Relaxed surfaces of Ge3Nb5 (P4mm)

Miller indices refer to the conventional cell with roughly a = 3.5 Å, c = 11.4 Å. A slab's termination, or an adsorbate's site, needn't be the most stable one. Unless it was free, the lattice is the bulk crystal's, which may come from another functional.

A (001) slab (3 Ge and 5 Nb atoms), relaxed in r2SCAN with the first 4 atoms held:
8
Lattice="3.4652 0 0 0 3.4652 0 0 0 24.5946" pbc="T T F"
Nb 0 0 10.126
Ge 1.733 1.733 11.536
Nb 0 0 12.937
Nb 1.733 1.733 14.429
Ge 0 0 7.415
Nb 1.733 1.733 8.571
Nb 0 0 16.136
Ge 1.733 1.733 17.17

A (110) slab (15 Ge and 25 Nb atoms, net moment 0.7 μB), relaxed in r2SCAN:
40
Lattice="4.9005 0 0 0 11.3816 0 0 0 24.581" pbc="T T F"
Ge 0 0.153 7.242
Ge 2.45 4.149 7.171
Ge 2.45 9.789 7.219
Nb 2.45 1.297 7.433
Nb 2.45 7.07 7.473
Nb 0 8.569 7.491
Nb 0 2.799 7.599
Nb 0 5.614 7.6
Ge 2.45 0.011 9.779
Nb 0 1.212 9.819
Nb 2.45 2.732 9.824
Nb 2.45 8.647 9.807
Ge 0 9.828 9.838
Ge 0 4.159 9.925
Nb 2.45 5.523 9.855
Nb 0 7.068 9.867
Nb 2.45 1.216 12.29
Nb 0 2.722 12.29
Ge 2.45 4.138 12.29
Nb 0 5.545 12.29
Nb 2.45 7.03 12.29
Nb 0 8.629 12.29
Ge 2.45 9.807 12.29
Ge 0 11.38 12.29
Ge 0 4.159 14.656
Nb 2.45 5.523 14.726
Nb 0 7.068 14.714
Ge 0 9.828 14.743
Ge 2.45 0.011 14.802
Nb 0 1.212 14.762
Nb 2.45 2.732 14.757
Nb 2.45 8.647 14.774
Nb 0 2.799 16.982
Nb 0 5.614 16.981
Nb 2.45 1.297 17.148
Nb 2.45 7.07 17.108
Nb 0 8.569 17.09
Ge 0 0.153 17.339
Ge 2.45 4.149 17.41
Ge 2.45 9.789 17.362

A (111) slab (15 Ge and 25 Nb atoms, net moment 1 μB), relaxed in r2SCAN with the first 15 atoms held:
40
Lattice="4.9005 0 0 2.4502 11.6424 0 0 0 26.427" pbc="T T F"
Nb 4.9 6.38 11.267
Nb 2.45 7.92 11.598
Ge 4.9 9.094 11.851
Ge 2.45 10.626 12.181
Nb 2.45 0.2 12.443
Nb 4.9 1.658 12.756
Ge 2.45 3.037 13.053
Nb 4.9 4.407 13.348
Nb 2.45 5.865 13.662
Nb 4.9 7.405 13.994
Ge 2.45 8.579 14.246
Ge 4.9 10.111 14.576
Nb 2.45 11.327 14.838
Nb 2.45 1.142 15.152
Ge 4.9 2.522 15.449
Ge 4.9 0.503 7.182
Nb 2.45 1.395 7.704
Ge 2.45 4.181 8.034
Nb 4.9 2.857 8.211
Nb 4.9 5.477 8.788
Nb 2.45 6.932 8.944
Nb 4.9 8.373 9.285
Ge 2.45 9.63 9.28
Ge 4.9 11.162 9.646
Nb 4.9 0.706 9.994
Nb 2.45 2.188 10.329
Ge 4.9 3.547 10.763
Nb 2.45 4.896 10.967
Nb 2.45 3.862 15.708
Nb 4.9 5.375 16.05
Nb 2.45 6.925 16.468
Ge 4.9 8.096 16.673
Ge 2.45 9.683 17.148
Nb 4.9 10.85 17.184
Nb 4.9 0.675 17.37
Nb 4.9 3.411 17.972
Ge 2.45 1.879 18.083
Nb 2.45 4.737 18.302
Nb 4.9 6.31 18.658
Ge 2.45 7.12 19.375

A (212) slab (21 Ge and 35 Nb atoms), relaxed in r2SCAN with the first 20 atoms held:
56
Lattice="7.7484 0 0 1.5497 11.796 0 0 0 24.9401" pbc="T T F"
Ge 3.099 1.614 10.801
Nb 7.748 7.651 10.763
Ge 5.424 3.329 11.137
Ge 2.325 9.205 11.143
Nb 4.649 10.77 11.52
Nb 7.748 4.692 11.569
Nb 5.424 0.617 11.876
Nb 2.325 6.415 11.903
Ge 7.748 2.021 12.296
Nb 4.649 8.058 12.259
Ge 2.325 3.736 12.632
Ge 6.974 9.613 12.638
Nb 1.55 11.177 13.015
Nb 4.649 5.099 13.064
Nb 2.325 1.024 13.371
Nb 6.974 6.822 13.398
Ge 4.649 2.428 13.792
Nb 1.55 8.465 13.754
Ge 6.974 4.144 14.128
Ge 3.874 10.02 14.133
Nb 8.445 10.927 7.577
Ge 1.443 0.595 7.686
Nb 3.947 5.124 7.752
Ge 8.652 8.225 7.984
Nb 6.215 6.864 8.098
Ge 3.777 2.378 8.177
Nb 6.114 3.978 8.659
Nb 2.957 9.964 8.661
Nb 5.415 11.607 8.855
Nb 8.473 5.598 8.995
Ge 6.212 1.168 9.211
Ge 0.819 2.891 9.257
Nb 3.135 7.236 9.346
Ge 5.381 8.903 9.609
Nb 7.735 10.316 10.011
Nb 3.102 4.27 10.075
Nb 0.78 0.24 10.346
Nb 5.436 6.011 10.471
Nb 6.215 11.53 14.485
Nb 1.565 5.426 14.68
Nb 6.935 1.458 14.85
Nb 3.859 7.224 14.844
Nb 6.238 8.866 15.317
Ge 1.445 2.788 15.616
Ge 3.958 4.571 15.71
Ge 8.59 10.424 15.669
Nb 1.561 0.162 15.857
Nb 6.19 6.042 15.979
Nb 3.93 1.867 16.25
Nb 8.636 7.655 16.35
Nb 3.296 9.208 16.606
Ge 6.315 3.283 16.878
Ge 5.28 11.085 17.148
Nb 6.073 0.661 17.2
Ge 8.356 5.151 17.332
Nb 2.924 6.468 17.29

A (211) slab (21 Ge and 35 Nb atoms, net moment 0.1 μB), relaxed in r2SCAN with the first 22 atoms held:
56
Lattice="7.7484 0 0 -3.0993 11.4866 0 0 0 25.3412" pbc="T T F"
Nb 0 6.811 10.653
Nb 2.325 11.179 10.84
Nb 0 3.773 11.067
Ge 2.325 8.303 11.232
Ge 0 1.03 11.44
Nb 2.325 5.438 11.622
Nb 4.649 9.806 11.809
Ge 2.325 2.687 11.997
Nb 4.649 7.02 12.189
Nb -0.775 11.388 12.376
Nb 4.649 3.982 12.602
Ge -0.775 8.513 12.767
Ge 4.649 1.239 12.976
Nb -0.775 5.647 13.157
Nb 1.55 10.015 13.345
Ge -0.775 2.896 13.532
Nb 1.55 7.229 13.724
Nb 6.974 0.111 13.911
Nb 1.55 4.191 14.138
Ge 3.874 8.722 14.303
Ge 1.55 1.448 14.511
Nb 3.874 5.856 14.693
Ge 3.928 1.66 7.532
Nb -1.451 6.332 7.938
Nb 0.683 10.518 7.879
Ge 0.951 7.739 8
Ge 6.162 0.45 8.2
Nb 6.098 3.428 8.166
Nb 0.699 4.995 8.622
Ge 0.797 2.278 8.766
Nb 2.974 9.384 8.87
Nb 3.144 6.528 9.243
Nb -2.359 11.034 9.324
Nb 3.136 3.599 9.473
Ge 5.381 8.175 9.658
Ge 3.071 0.802 9.867
Nb 5.461 5.211 10.157
Nb -0.031 9.563 10.248
Ge 5.435 2.441 10.515
Nb -1.539 10.212 14.853
Ge 3.906 3.106 15.059
Nb -1.528 7.454 15.283
Nb 3.821 0.376 15.47
Nb 6.236 4.357 15.714
Ge 0.801 8.885 15.886
Ge 6.143 1.562 16.222
Nb 0.867 5.928 16.198
Nb 3.064 10.416 16.269
Nb 3.206 7.548 16.667
Ge 0.877 3.324 16.838
Nb 0.807 0.533 16.875
Nb 3.328 4.619 17.141
Nb 5.471 6.258 17.45
Ge 5.232 9.316 17.483
Nb -0.19 10.695 17.68
Ge 2.984 1.893 17.843

A (212) slab (21 Ge and 35 Nb atoms, net moment 1 μB), relaxed in r2SCAN with the first 22 atoms held:
56
Lattice="7.7484 0 0 1.5497 11.796 0 0 0 25.2958" pbc="T T F"
Nb 5.424 11.599 10.736
Nb 0.775 5.601 10.763
Nb 3.099 7.243 11.119
Ge 6.199 1.206 11.157
Ge 0.775 2.922 11.493
Ge 5.424 8.798 11.499
Nb 3.099 4.284 11.925
Nb 7.748 10.363 11.876
Nb 0.775 0.21 12.231
Nb 5.424 6.008 12.259
Nb 7.748 7.651 12.614
Ge 3.099 1.614 12.652
Ge 5.424 3.329 12.988
Ge 2.325 9.205 12.994
Nb 7.748 4.692 13.42
Nb 4.649 10.77 13.371
Nb 5.424 0.617 13.727
Nb 2.325 6.415 13.754
Ge 7.748 2.021 14.147
Nb 4.649 8.058 14.11
Ge 2.325 3.736 14.483
Ge 6.974 9.613 14.489
Nb 1.596 9.048 7.677
Nb 3.744 10.597 7.882
Ge 4.591 0.125 8.021
Nb 6.928 4.594 8.098
Ge 3.961 7.865 8.299
Nb 1.539 6.417 8.366
Ge 6.891 1.948 8.472
Nb 1.464 3.564 8.985
Nb 6.105 9.486 8.997
Nb 8.506 11.109 9.192
Nb 3.855 5.202 9.345
Ge 1.506 0.781 9.556
Ge 3.899 2.486 9.726
Nb 6.171 6.844 9.669
Ge 8.482 8.399 10.061
Nb 6.206 3.827 10.447
Nb 3.131 9.922 10.403
Nb 1.6 11.136 14.877
Nb 4.649 5.027 15.013
Nb 2.329 1 15.211
Nb 6.941 6.793 15.189
Nb 1.581 8.442 15.661
Ge 4.635 2.371 15.927
Ge 7.008 4.09 16.049
Ge 3.895 10.07 16.154
Nb 6.227 11.527 16.179
Nb 1.5 5.672 16.347
Nb 7.102 1.313 16.638
Nb 3.97 7.248 16.677
Ge 1.698 2.987 16.882
Nb 6.363 8.755 16.945
Ge 8.384 10.562 17.392
Nb 6.007 6.022 17.631
Ge 3.674 4.754 17.684

A (103) slab (15 Ge and 25 Nb atoms, net moment 0.9 μB), relaxed in r2SCAN with the first 14 atoms held:
40
Lattice="3.4652 0 0 0 15.4145 0 0 0 27.3558" pbc="T T F"
Ge 0 6.078 11.598
Ge 1.733 3.753 11.821
Nb 0 1.698 12.29
Nb 1.733 14.781 12.507
Nb 0 12.511 12.78
Ge 1.733 10.308 13.115
Nb 0 8.098 13.443
Nb 1.733 5.829 13.717
Ge 0 3.742 14.157
Ge 1.733 1.416 14.379
Nb 0 14.775 14.849
Nb 1.733 12.444 15.066
Nb 0 10.174 15.339
Ge 1.733 7.972 15.674
Nb 1.733 3.747 7.703
Nb 0 1.589 7.753
Ge 1.733 14.955 8.007
Nb 0 12.81 8.416
Nb 1.733 10.617 8.668
Ge 0 8.569 8.963
Ge 1.733 6.11 9.394
Nb 0 3.987 9.73
Nb 1.733 1.644 9.988
Nb 0 14.747 10.213
Ge 1.733 12.668 10.573
Nb 0 10.53 10.876
Nb 1.733 8.181 11.093
Nb 0 5.8 15.986
Nb 1.733 3.469 16.25
Ge 0 1.382 16.738
Ge 1.733 14.494 16.987
Nb 0 12.427 17.512
Nb 1.733 10.045 17.564
Nb 0 7.744 17.93
Ge 1.733 5.58 18.195
Nb 0 3.489 18.44
Nb 1.733 1.293 18.822
Ge 0 14.625 19.109
Nb 0 9.977 19.617
Ge 1.733 12.015 19.553

A (102) slab (12 Ge and 20 Nb atoms, net moment 0.4 μB), relaxed in r2SCAN with the first 11 atoms held:
32
Lattice="3.4652 0 0 0 13.3256 0 0 0 26.5647" pbc="T T F"
Ge 0 7.932 11.129
Ge 1.733 5.693 11.793
Ge 1.733 12.375 11.805
Nb 0 3.766 12.649
Nb 0 10.269 12.551
Nb 1.733 1.52 13.309
Nb 1.733 8.094 13.255
Nb 0 12.67 14.013
Ge 0 6.13 14.088
Ge 1.733 3.891 14.753
Ge 1.733 10.573 14.765
Nb 1.733 4.925 7.729
Ge 0 9.824 8.135
Nb 0 2.822 8.242
Ge 1.733 0.819 8.902
Ge 1.733 7.668 8.896
Nb 0 12.072 9.54
Nb 0 5.566 9.66
Nb 1.733 9.941 10.33
Nb 1.733 3.279 10.402
Nb 0 1.061 11.103
Nb 0 8.506 15.484
Nb 0 1.988 15.684
Nb 1.733 6.271 16.178
Nb 1.733 13.037 16.24
Ge 0 4.337 17.026
Nb 0 10.812 17.017
Ge 1.733 8.703 17.694
Ge 1.733 2.027 17.909
Nb 0 13.287 18.272
Nb 0 6.686 18.37
Nb 1.733 4.635 19.022

A (210) slab (21 Ge and 35 Nb atoms, net moment 0.4 μB), relaxed in r2SCAN with the first 24 atoms held:
56
Lattice="7.7484 0 0 0 11.3816 0 0 0 24.8529" pbc="T T F"
Ge 2.325 1.551 10.489
Nb 2.325 4.327 10.489
Ge 2.325 7.22 10.489
Nb 2.325 10.122 10.489
Nb 4.649 2.752 11.264
Nb 4.649 5.819 11.264
Nb 4.649 8.63 11.264
Ge 4.649 11.366 11.264
Ge 6.974 1.551 12.039
Nb 6.974 4.327 12.039
Ge 6.974 7.22 12.039
Nb 6.974 10.122 12.039
Nb 1.55 2.752 12.814
Nb 1.55 5.819 12.814
Nb 1.55 8.63 12.814
Ge 1.55 11.366 12.814
Ge 3.874 1.551 13.589
Nb 3.874 4.327 13.589
Ge 3.874 7.22 13.589
Nb 3.874 10.122 13.589
Nb 6.199 2.752 14.364
Nb 6.199 5.819 14.364
Nb 6.199 8.63 14.364
Ge 6.199 11.366 14.364
Ge 0.849 1.208 7.279
Ge 0.952 7.147 7.421
Nb 0.691 9.852 7.465
Nb 0.93 4.14 7.639
Ge 3.032 11.222 7.948
Nb 3.032 2.704 8.233
Nb 3.116 5.745 8.334
Nb 3.054 8.636 8.348
Ge 5.449 7.229 8.749
Ge 5.44 1.57 8.811
Nb 5.391 4.287 8.996
Nb 5.383 10.16 8.967
Ge 7.721 11.336 9.609
Nb 0.025 2.704 9.691
Nb 7.71 5.761 9.692
Nb 7.717 8.601 9.703
Ge 0.792 1.551 15.13
Nb 0.771 4.321 15.058
Ge 0.816 7.238 15.097
Nb 0.759 10.175 15.175
Nb 3.123 8.607 15.803
Nb 3.116 2.818 15.926
Nb 3.126 5.753 15.851
Ge 3.112 11.303 16.022
Nb 5.566 4.297 16.633
Nb 5.483 10.087 16.612
Ge 5.466 1.566 16.867
Ge 5.335 7.219 16.884
Nb 0.077 5.717 17.193
Nb 7.661 8.696 17.213
Nb 0.136 2.91 17.298
Ge 7.578 0.065 17.673

A (101) slab (24 Ge and 40 Nb atoms, net moment 0.6 μB), relaxed in r2SCAN with the first 22 atoms held:
64
Lattice="3.4652 0 0 0 23.7948 0 0 0 28.0398" pbc="T T F"
Nb 1.733 11.589 11.928
Nb 1.733 23.486 11.928
Nb 0 7.246 12.417
Nb 0 19.143 12.417
Ge 1.733 2.468 12.773
Ge 1.733 14.365 12.773
Ge 0 9.894 13.223
Ge 0 21.791 13.223
Nb 1.733 5.234 13.616
Nb 1.733 17.132 13.616
Nb 0 0.613 14.02
Nb 0 12.511 14.02
Ge 1.733 7.89 14.424
Ge 1.733 19.788 14.424
Nb 0 3.303 14.839
Nb 0 15.2 14.839
Nb 1.733 10.579 15.243
Nb 1.733 22.477 15.243
Nb 0 6.237 15.732
Nb 0 18.134 15.732
Ge 1.733 1.458 16.088
Ge 1.733 13.356 16.088
Nb 0 2.856 7.656
Ge 1.733 22.046 7.931
Ge 1.733 10.108 7.967
Nb 0 5.34 8.37
Nb 0 17.398 8.509
Nb 1.733 0.926 8.577
Nb 1.733 12.69 8.703
Nb 0 8.205 9.041
Nb 0 20.111 9.051
Ge 1.733 3.555 9.547
Ge 1.733 15.434 9.463
Ge 0 22.867 9.794
Ge 0 10.902 9.865
Nb 1.733 6.26 10.32
Nb 1.733 18.176 10.381
Nb 0 13.544 10.645
Nb 0 1.639 10.735
Ge 1.733 8.924 11.074
Ge 1.733 20.841 11.08
Nb 0 4.296 11.573
Nb 0 16.176 11.594
Ge 0 8.889 16.448
Ge 0 20.767 16.558
Nb 1.733 4.275 16.958
Nb 1.733 16.159 16.968
Nb 0 11.514 17.269
Nb 0 23.389 17.277
Ge 1.733 6.852 17.903
Ge 1.733 18.805 17.852
Nb 0 2.328 18.099
Nb 0 14.164 18.165
Nb 1.733 9.499 18.485
Nb 1.733 21.578 18.573
Nb 0 5.134 19.118
Nb 0 17.025 19.099
Ge 1.733 0.418 19.34
Ge 1.733 12.26 19.373
Ge 0 19.712 19.648
Nb 1.733 3.123 20.002
Ge 0 7.779 19.983
Nb 1.733 15.107 20.021
Nb 0 10.355 20.318
